Relaxed structures from a DFT study of HF adsorbed on bare θ-TaN(0001), ending in Ta

They can include metastable forms and reference structures, such as a clean host or a free molecule. Learned potentials proposed many of the starting structures, and made any amorphous part.

A slab (FHN36Ta48), relaxed in r2SCAN+rVV10 with the first 36 atoms held:
86
Lattice="10.1499 0 0 -5.0749 8.79 0 0 0 26" pbc="T T F"
Ta 0 0 5
Ta 5.075 0 5
Ta 2.537 1.465 5
Ta 7.612 1.465 5
Ta 0 2.93 5
Ta 5.075 2.93 5
Ta -2.537 4.395 5
Ta 2.537 4.395 5
Ta 0 5.86 5
Ta 5.075 5.86 5
Ta -2.537 7.325 5
Ta 2.537 7.325 5
N 3.383 0 6.44
N 8.458 0 6.44
N 0.846 1.465 6.44
N 5.921 1.465 6.44
N -1.692 2.93 6.44
N 3.383 2.93 6.44
N 0.846 4.395 6.44
N 5.921 4.395 6.44
N -1.692 5.86 6.44
N 3.383 5.86 6.44
N -4.229 7.325 6.44
N 0.846 7.325 6.44
Ta 0 0 7.88
Ta 5.075 0 7.88
Ta 2.537 1.465 7.88
Ta 7.612 1.465 7.88
Ta 0 2.93 7.88
Ta 5.075 2.93 7.88
Ta -2.537 4.395 7.88
Ta 2.537 4.395 7.88
Ta 0 5.86 7.88
Ta 5.075 5.86 7.88
Ta -2.537 7.325 7.88
Ta 2.537 7.325 7.88
N 8.458 0.001 9.322
N 0.844 1.462 9.321
N 5.918 1.467 9.324
N -1.691 2.929 9.321
N 3.383 2.929 9.326
N 0.848 4.394 9.324
N 5.919 4.394 9.326
N -1.691 5.86 9.322
N 3.383 5.858 9.326
N 0.845 7.325 9.321
N 5.919 7.322 9.325
N -1.693 8.787 9.321
Ta 5.073 0.001 10.767
Ta 2.536 1.463 10.765
Ta 7.612 1.468 10.767
Ta 0.001 2.929 10.767
Ta 5.073 2.928 10.776
Ta -2.537 4.396 10.765
Ta 2.537 4.393 10.776
Ta 0.003 5.861 10.767
Ta 5.074 5.859 10.776
Ta -2.538 7.322 10.77
Ta 2.538 7.326 10.765
Ta 5.072 8.788 10.77
N 8.451 0.008 12.176
N 0.842 1.461 12.174
N 5.914 1.473 12.19
N -1.687 2.932 12.174
N 3.378 2.921 12.184
N 0.856 4.394 12.19
N 5.925 4.385 12.18
N -1.681 5.858 12.176
N 3.372 5.858 12.18
N 0.845 7.33 12.174
N 5.912 7.309 12.199
N -1.693 8.784 12.174
Ta 5.051 0.017 13.64
Ta 10.125 0.005 13.642
Ta 2.518 1.432 13.631
Ta 7.61 1.486 13.642
Ta 0.026 2.918 13.64
Ta -2.496 4.38 13.634
Ta 0.019 5.868 13.642
Ta -2.521 7.306 13.642
Ta 2.503 7.353 13.634
Ta 5.068 2.955 13.677
Ta 2.562 4.401 13.677
Ta 5.051 5.819 13.654
H 5.915 7.314 14.744
F 4.221 4.382 15.172

A slab (FHN36Ta48), relaxed in r2SCAN+rVV10 with the first 36 atoms held:
86
Lattice="10.1499 0 0 -5.0749 8.79 0 0 0 26" pbc="T T F"
Ta 0 0 5
Ta 5.075 0 5
Ta 2.537 1.465 5
Ta 7.612 1.465 5
Ta 0 2.93 5
Ta 5.075 2.93 5
Ta -2.537 4.395 5
Ta 2.537 4.395 5
Ta 0 5.86 5
Ta 5.075 5.86 5
Ta -2.537 7.325 5
Ta 2.537 7.325 5
N 3.383 0 6.44
N 8.458 0 6.44
N 0.846 1.465 6.44
N 5.921 1.465 6.44
N -1.692 2.93 6.44
N 3.383 2.93 6.44
N 0.846 4.395 6.44
N 5.921 4.395 6.44
N -1.692 5.86 6.44
N 3.383 5.86 6.44
N -4.229 7.325 6.44
N 0.846 7.325 6.44
Ta 0 0 7.88
Ta 5.075 0 7.88
Ta 2.537 1.465 7.88
Ta 7.612 1.465 7.88
Ta 0 2.93 7.88
Ta 5.075 2.93 7.88
Ta -2.537 4.395 7.88
Ta 2.537 4.395 7.88
Ta 0 5.86 7.88
Ta 5.075 5.86 7.88
Ta -2.537 7.325 7.88
Ta 2.537 7.325 7.88
N 3.383 -0.001 9.326
N 8.458 -0.001 9.321
N 0.848 1.464 9.324
N 5.919 1.464 9.326
N -1.691 2.93 9.322
N 3.383 2.928 9.326
N 0.845 4.395 9.321
N 5.919 4.392 9.325
N -1.693 5.857 9.321
N 3.383 5.861 9.322
N 0.844 7.326 9.324
N 5.919 7.322 9.321
Ta 2.537 1.463 10.777
Ta 7.613 1.466 10.765
Ta 0.002 2.931 10.767
Ta 5.074 2.929 10.776
Ta 2.538 4.396 10.765
Ta 7.612 4.391 10.77
Ta -0.002 5.861 10.767
Ta 5.072 5.858 10.77
Ta -2.539 7.323 10.765
Ta 2.537 7.328 10.767
Ta -5.074 8.789 10.767
Ta -0.002 8.788 10.777
N 8.462 0.002 12.173
N 0.856 1.463 12.19
N 5.924 1.454 12.18
N -1.681 2.928 12.176
N 3.372 2.928 12.18
N 0.846 4.399 12.174
N 5.912 4.379 12.199
N -1.693 5.854 12.174
N 3.376 5.868 12.176
N 0.84 7.333 12.19
N 5.917 7.321 12.174
N -1.697 8.781 12.184
Ta 7.654 1.449 13.634
Ta 0.019 2.939 13.642
Ta -2.521 4.376 13.642
Ta 2.503 4.423 13.634
Ta -0.023 5.877 13.64
Ta 5.05 5.865 13.642
Ta -2.557 7.292 13.631
Ta 2.535 7.346 13.642
Ta -5.049 8.778 13.64
Ta 5.068 0.024 13.677
Ta 2.562 1.471 13.677
Ta 5.051 2.889 13.654
H 5.915 4.386 14.744
F 4.221 1.452 15.173

A slab (FHN36Ta48), relaxed in r2SCAN+rVV10 with the first 36 atoms held:
86
Lattice="10.1499 0 0 -5.0749 8.79 0 0 0 26" pbc="T T F"
Ta 0 0 5
Ta 5.075 0 5
Ta 2.537 1.465 5
Ta 7.612 1.465 5
Ta 0 2.93 5
Ta 5.075 2.93 5
Ta -2.537 4.395 5
Ta 2.537 4.395 5
Ta 0 5.86 5
Ta 5.075 5.86 5
Ta -2.537 7.325 5
Ta 2.537 7.325 5
N 3.383 0 6.44
N 8.458 0 6.44
N 0.846 1.465 6.44
N 5.921 1.465 6.44
N -1.692 2.93 6.44
N 3.383 2.93 6.44
N 0.846 4.395 6.44
N 5.921 4.395 6.44
N -1.692 5.86 6.44
N 3.383 5.86 6.44
N -4.229 7.325 6.44
N 0.846 7.325 6.44
Ta 0 0 7.88
Ta 5.075 0 7.88
Ta 2.537 1.465 7.88
Ta 7.612 1.465 7.88
Ta 0 2.93 7.88
Ta 5.075 2.93 7.88
Ta -2.537 4.395 7.88
Ta 2.537 4.395 7.88
Ta 0 5.86 7.88
Ta 5.075 5.86 7.88
Ta -2.537 7.325 7.88
Ta 2.537 7.325 7.88
N 3.383 0.001 9.322
N 0.844 1.467 9.324
N 5.919 1.463 9.321
N -1.692 2.929 9.326
N 3.384 2.93 9.321
N 0.844 4.394 9.326
N 5.923 4.394 9.324
N -1.691 5.858 9.326
N 3.384 5.861 9.322
N -4.229 7.325 9.321
N 0.844 7.322 9.326
N 3.382 8.787 9.321
Ta -0.002 0.001 10.767
Ta 2.537 1.468 10.767
Ta 7.611 1.463 10.765
Ta -0.002 2.929 10.776
Ta 5.076 2.929 10.767
Ta 2.538 4.397 10.765
Ta 7.612 4.393 10.776
Ta 0 5.859 10.776
Ta 5.078 5.862 10.767
Ta -2.537 7.327 10.765
Ta 2.537 7.322 10.77
Ta -0.003 8.788 10.77
N 3.377 0.009 12.176
N 0.84 1.474 12.19
N 5.917 1.462 12.174
N 3.387 2.933 12.174
N 8.454 2.922 12.184
N 0.85 4.385 12.18
N 5.931 4.394 12.19
N -1.702 5.859 12.18
N 3.394 5.859 12.176
N -4.229 7.33 12.174
N 0.837 7.31 12.199
N 3.382 8.785 12.174
Ta 5.051 0.006 13.642
Ta 10.127 0.017 13.64
Ta 7.594 1.433 13.631
Ta 2.535 1.486 13.641
Ta 5.101 2.919 13.64
Ta 2.579 4.38 13.634
Ta 5.094 5.869 13.641
Ta 2.555 7.307 13.642
Ta -2.571 7.354 13.634
Ta -0.007 2.955 13.677
Ta -2.513 4.402 13.677
Ta -0.023 5.821 13.654
H 0.841 7.318 14.744
F -0.852 4.383 15.172

A slab (FHN36Ta48), relaxed in r2SCAN+rVV10 with the first 36 atoms held:
86
Lattice="10.1499 0 0 -5.0749 8.79 0 0 0 26" pbc="T T F"
Ta 0 0 5
Ta 5.075 0 5
Ta 2.537 1.465 5
Ta 7.612 1.465 5
Ta 0 2.93 5
Ta 5.075 2.93 5
Ta -2.537 4.395 5
Ta 2.537 4.395 5
Ta 0 5.86 5
Ta 5.075 5.86 5
Ta -2.537 7.325 5
Ta 2.537 7.325 5
N 3.383 0 6.44
N 8.458 0 6.44
N 0.846 1.465 6.44
N 5.921 1.465 6.44
N -1.692 2.93 6.44
N 3.383 2.93 6.44
N 0.846 4.395 6.44
N 5.921 4.395 6.44
N -1.692 5.86 6.44
N 3.383 5.86 6.44
N -4.229 7.325 6.44
N 0.846 7.325 6.44
Ta 0 0 7.88
Ta 5.075 0 7.88
Ta 2.537 1.465 7.88
Ta 7.612 1.465 7.88
Ta 0 2.93 7.88
Ta 5.075 2.93 7.88
Ta -2.537 4.395 7.88
Ta 2.537 4.395 7.88
Ta 0 5.86 7.88
Ta 5.075 5.86 7.88
Ta -2.537 7.325 7.88
Ta 2.537 7.325 7.88
N 8.46 0 9.322
N 0.842 1.469 9.325
N 5.919 1.462 9.32
N 3.381 2.928 9.323
N 8.457 2.93 9.33
N 0.845 4.395 9.331
N 5.92 4.391 9.322
N -1.692 5.858 9.315
N 3.386 5.858 9.321
N -4.224 7.329 9.327
N 0.849 7.323 9.322
N -1.7 8.788 9.326
Ta 0.003 0.002 10.769
Ta 2.532 1.464 10.767
Ta 7.608 1.462 10.764
Ta -0.011 2.947 10.786
Ta 5.071 2.924 10.759
Ta 2.54 4.396 10.765
Ta 7.604 4.395 10.775
Ta 0.002 5.867 10.772
Ta 5.091 5.863 10.767
Ta -2.536 7.326 10.783
Ta 2.544 7.325 10.756
Ta -0.01 8.778 10.765
N 0.858 7.331 12.147
N 5.906 1.446 12.165
N 0.84 1.475 12.182
N 3.38 2.924 12.163
N 8.418 2.929 12.191
N 0.859 4.431 12.194
N 5.911 4.387 12.155
N 3.403 5.859 12.168
N -4.203 7.331 12.207
N -1.706 8.769 12.194
N 3.386 8.784 12.161
Ta 10.12 0.024 13.624
Ta 7.571 1.407 13.633
Ta 2.535 1.501 13.628
Ta 5.058 2.9 13.631
Ta 2.601 4.405 13.64
Ta 5.089 5.841 13.618
Ta 2.56 7.311 13.621
Ta 0.009 8.776 13.635
Ta 0.014 2.877 13.694
Ta 7.498 4.206 13.733
Ta 0.188 5.873 13.719
Ta -2.496 7.408 13.876
N -0.918 4.521 14.565
H 5.65 7.347 14.756
F -2.169 7.03 15.686

A slab (FHN36Ta48), relaxed in r2SCAN+rVV10 with the first 36 atoms held:
86
Lattice="10.1499 0 0 -5.0749 8.79 0 0 0 26" pbc="T T F"
Ta 0 0 5
Ta 5.075 0 5
Ta 2.537 1.465 5
Ta 7.612 1.465 5
Ta 0 2.93 5
Ta 5.075 2.93 5
Ta -2.537 4.395 5
Ta 2.537 4.395 5
Ta 0 5.86 5
Ta 5.075 5.86 5
Ta -2.537 7.325 5
Ta 2.537 7.325 5
N 3.383 0 6.44
N 8.458 0 6.44
N 0.846 1.465 6.44
N 5.921 1.465 6.44
N -1.692 2.93 6.44
N 3.383 2.93 6.44
N 0.846 4.395 6.44
N 5.921 4.395 6.44
N -1.692 5.86 6.44
N 3.383 5.86 6.44
N -4.229 7.325 6.44
N 0.846 7.325 6.44
Ta 0 0 7.88
Ta 5.075 0 7.88
Ta 2.537 1.465 7.88
Ta 7.612 1.465 7.88
Ta 0 2.93 7.88
Ta 5.075 2.93 7.88
Ta -2.537 4.395 7.88
Ta 2.537 4.395 7.88
Ta 0 5.86 7.88
Ta 5.075 5.86 7.88
Ta -2.537 7.325 7.88
Ta 2.537 7.325 7.88
N 8.456 0.002 9.324
N 0.846 1.465 9.321
N 5.92 1.464 9.326
N 3.386 2.929 9.324
N 8.457 2.929 9.326
N 0.846 4.395 9.322
N 5.921 4.393 9.326
N -1.693 5.857 9.325
N 3.383 5.86 9.321
N -4.229 7.326 9.322
N 0.845 7.322 9.321
N -1.694 8.787 9.321
Ta 0 0.003 10.767
Ta 2.539 1.464 10.766
Ta 7.611 1.464 10.776
Ta 0.001 2.932 10.765
Ta 5.074 2.928 10.776
Ta 2.54 4.396 10.767
Ta 7.612 4.394 10.776
Ta 0 5.857 10.77
Ta 5.076 5.862 10.765
Ta -2.54 7.323 10.77
Ta 2.536 7.326 10.767
Ta -0.001 8.788 10.764
N 8.452 0.008 12.189
N 0.85 1.467 12.174
N 5.916 1.456 12.183
N 3.393 2.929 12.189
N 8.463 2.92 12.18
N 0.857 4.393 12.176
N 5.91 4.394 12.18
N -1.701 5.844 12.199
N 3.383 5.865 12.174
N 0.845 7.32 12.173
N 5.914 7.333 12.177
N -1.696 8.786 12.173
Ta -0.002 0.021 13.641
Ta 2.564 1.454 13.64
Ta 0.041 2.915 13.634
Ta 2.557 4.404 13.642
Ta 0.017 5.842 13.641
Ta 5.04 5.889 13.635
Ta -2.562 7.331 13.642
Ta 2.514 7.343 13.64
Ta -0.019 8.757 13.63
Ta 7.605 1.49 13.676
Ta 5.1 2.935 13.676
Ta 7.59 4.354 13.653
H -1.695 5.852 14.743
F 6.757 2.919 15.17

A slab (FHN36Ta48), relaxed in rev-vdW-DF2 with the first 36 atoms held:
86
Lattice="10.1844 0 0 -5.0922 8.8199 0 0 0 26.0884" pbc="T T F"
Ta 0 0 5.017
Ta 5.092 0 5.017
Ta 2.546 1.47 5.017
Ta 7.638 1.47 5.017
Ta 0 2.94 5.017
Ta 5.092 2.94 5.017
Ta -2.546 4.41 5.017
Ta 2.546 4.41 5.017
Ta 0 5.88 5.017
Ta 5.092 5.88 5.017
Ta -2.546 7.35 5.017
Ta 2.546 7.35 5.017
N 3.394 0 6.462
N 8.487 0 6.462
N 0.849 1.47 6.462
N 5.941 1.47 6.462
N -1.698 2.94 6.462
N 3.395 2.94 6.462
N 0.849 4.41 6.462
N 5.941 4.41 6.462
N -1.698 5.88 6.462
N 3.394 5.88 6.462
N -4.243 7.35 6.462
N 0.849 7.35 6.462
Ta 0 0 7.907
Ta 5.092 0 7.907
Ta 2.546 1.47 7.907
Ta 7.638 1.47 7.907
Ta 0 2.94 7.907
Ta 5.092 2.94 7.907
Ta -2.546 4.41 7.907
Ta 2.546 4.41 7.907
Ta 0 5.88 7.907
Ta 5.092 5.88 7.907
Ta -2.546 7.35 7.907
Ta 2.546 7.35 7.907
N 0.847 1.468 9.355
N 5.939 1.471 9.355
N -1.698 2.941 9.355
N 3.393 2.94 9.355
N 0.851 4.409 9.355
N 5.94 4.411 9.356
N -1.696 5.879 9.357
N 3.395 5.88 9.358
N 0.851 7.35 9.355
N 5.94 7.348 9.356
N -1.698 8.819 9.355
N 3.393 8.819 9.355
Ta 5.091 0.002 10.803
Ta 2.543 1.468 10.803
Ta 7.635 1.472 10.803
Ta 0 2.938 10.803
Ta 5.089 2.945 10.805
Ta -2.543 4.411 10.806
Ta 2.547 4.408 10.808
Ta 0.005 5.88 10.805
Ta 5.093 5.88 10.807
Ta -2.543 7.348 10.805
Ta 2.547 7.351 10.808
Ta 5.089 8.815 10.805
N 8.476 0.005 12.225
N 0.844 1.467 12.219
N 5.935 1.471 12.219
N -1.698 2.939 12.228
N 3.384 2.933 12.225
N 0.854 4.401 12.223
N 5.947 4.412 12.227
N -1.69 5.878 12.226
N -4.237 7.346 12.226
N 0.853 7.357 12.223
N -1.697 8.819 12.228
N 3.395 5.88 12.254
Ta 0.007 0.043 13.681
Ta 2.545 1.466 13.686
Ta 7.636 1.47 13.684
Ta 5.101 2.895 13.683
Ta -0.002 2.958 13.685
Ta 2.533 4.376 13.691
Ta 7.628 4.409 13.692
Ta -0.008 5.878 13.68
Ta 5.129 5.88 13.68
Ta -2.559 7.347 13.691
Ta 2.531 7.385 13.692
Ta -0.003 8.8 13.684
H -3.392 5.878 14.787
F 3.381 5.864 15.064

A slab (FHN36Ta48), relaxed in vdW-DF2 with the first 36 atoms held:
86
Lattice="10.427 0 0 -5.2135 9.03 0 0 0 26.7098" pbc="T T F"
Ta 0 0 5.136
Ta 5.214 0 5.136
Ta 2.606 1.505 5.136
Ta 7.82 1.505 5.136
Ta 0 3.01 5.136
Ta 5.214 3.01 5.136
Ta -2.606 4.515 5.136
Ta 2.606 4.515 5.136
Ta 0 6.02 5.136
Ta 5.213 6.02 5.136
Ta -2.606 7.525 5.136
Ta 2.606 7.525 5.136
N 3.475 0 6.616
N 8.689 0 6.616
N 0.869 1.505 6.616
N 6.083 1.505 6.616
N -1.738 3.01 6.616
N 3.475 3.01 6.616
N 0.869 4.515 6.616
N 6.083 4.515 6.616
N -1.738 6.02 6.616
N 3.475 6.02 6.616
N -4.345 7.525 6.616
N 0.869 7.525 6.616
Ta 0 0 8.095
Ta 5.214 0 8.095
Ta 2.606 1.505 8.095
Ta 7.82 1.505 8.095
Ta 0 3.01 8.095
Ta 5.214 3.01 8.095
Ta -2.606 4.515 8.095
Ta 2.606 4.515 8.095
Ta 0 6.02 8.095
Ta 5.213 6.02 8.095
Ta -2.606 7.525 8.095
Ta 2.606 7.525 8.095
N 0.867 1.503 9.578
N 6.08 1.506 9.578
N -1.739 3.01 9.578
N 3.474 3.01 9.578
N 0.871 4.514 9.578
N 6.082 4.516 9.578
N -1.736 6.019 9.579
N 3.476 6.019 9.582
N 0.871 7.525 9.578
N 6.082 7.522 9.578
N -1.739 9.029 9.578
N 3.473 9.028 9.578
Ta 5.213 0.003 11.061
Ta 2.603 1.502 11.061
Ta 7.816 1.508 11.061
Ta 0 3.006 11.061
Ta 5.21 3.017 11.064
Ta -2.603 4.517 11.063
Ta 2.608 4.513 11.068
Ta 0.007 6.02 11.063
Ta 5.214 6.02 11.066
Ta -2.603 7.523 11.063
Ta 2.607 7.526 11.068
Ta 5.21 9.024 11.063
N 8.674 0.005 12.508
N 0.862 1.497 12.502
N 6.074 1.51 12.501
N 3.461 3.003 12.509
N 8.688 3.01 12.512
N 0.874 4.503 12.507
N 6.092 4.521 12.51
N -1.729 6.018 12.509
N 3.478 6.019 12.547
N -4.335 7.516 12.51
N 0.874 7.536 12.507
N -1.739 9.027 12.513
Ta 0.009 0.048 14.014
Ta 2.606 1.501 14.018
Ta 7.818 1.504 14.016
Ta -0.003 3.029 14.018
Ta 5.224 2.958 14.016
Ta 2.587 4.469 14.026
Ta 7.813 4.505 14.024
Ta -0.012 6.017 14.012
Ta 5.253 6.02 14.01
Ta -2.617 7.53 14.023
Ta 2.584 7.571 14.027
Ta -0.003 9.009 14.017
H -3.467 6.018 15.093
F 3.458 6.005 15.419

A slab (FHN36Ta48), relaxed in RPBE with the first 36 atoms held:
86
Lattice="10.2676 0 0 -5.1338 8.892 0 0 0 26.3016" pbc="T T F"
Ta 0 0 5.058
Ta 5.134 0 5.058
Ta 2.566 1.482 5.058
Ta 7.7 1.482 5.058
Ta 0 2.964 5.058
Ta 5.134 2.964 5.058
Ta -2.566 4.446 5.058
Ta 2.566 4.446 5.058
Ta 0 5.928 5.058
Ta 5.134 5.928 5.058
Ta -2.566 7.41 5.058
Ta 2.566 7.41 5.058
N 3.422 0 6.515
N 8.556 0 6.515
N 0.856 1.482 6.515
N 5.99 1.482 6.515
N -1.712 2.964 6.515
N 3.422 2.964 6.515
N 0.856 4.446 6.515
N 5.99 4.446 6.515
N -1.712 5.928 6.515
N 3.422 5.928 6.515
N -4.278 7.41 6.515
N 0.856 7.41 6.515
Ta 0 0 7.971
Ta 5.134 0 7.971
Ta 2.566 1.482 7.971
Ta 7.7 1.482 7.971
Ta 0 2.964 7.971
Ta 5.134 2.964 7.971
Ta -2.566 4.446 7.971
Ta 2.566 4.446 7.971
Ta 0 5.928 7.971
Ta 5.134 5.928 7.971
Ta -2.566 7.41 7.971
Ta 2.566 7.41 7.971
N 0.854 1.48 9.432
N 5.987 1.483 9.431
N -1.712 2.964 9.432
N 3.421 2.964 9.432
N 0.858 4.445 9.431
N 5.989 4.447 9.432
N -1.71 5.927 9.433
N 3.423 5.927 9.435
N 0.858 7.409 9.431
N 5.989 7.407 9.432
N -1.712 8.89 9.431
N 3.42 8.89 9.431
Ta 5.133 0.002 10.891
Ta 2.563 1.48 10.891
Ta 7.697 1.484 10.891
Ta 0 2.962 10.891
Ta 5.131 2.969 10.893
Ta -2.564 4.447 10.893
Ta 2.568 4.444 10.897
Ta 0.006 5.928 10.893
Ta 5.135 5.928 10.896
Ta -2.564 7.408 10.893
Ta 2.567 7.411 10.897
Ta 5.131 8.887 10.893
N 8.544 0.005 12.323
N 0.85 1.477 12.317
N 5.983 1.484 12.316
N -1.711 2.963 12.325
N 3.411 2.957 12.323
N 0.86 4.436 12.321
N 5.997 4.449 12.324
N -1.704 5.926 12.323
N -4.271 7.405 12.324
N 0.86 7.418 12.321
N -1.711 8.891 12.325
N 3.423 5.927 12.356
Ta 0.007 0.045 13.792
Ta 2.566 1.477 13.796
Ta 7.698 1.482 13.793
Ta 5.143 2.917 13.793
Ta -0.003 2.982 13.795
Ta 2.553 4.409 13.804
Ta 7.691 4.445 13.801
Ta -0.009 5.926 13.79
Ta 5.175 5.928 13.79
Ta -2.579 7.407 13.8
Ta 2.55 7.447 13.804
Ta -0.003 8.873 13.794
H -3.419 5.926 14.898
F 3.406 5.91 15.209
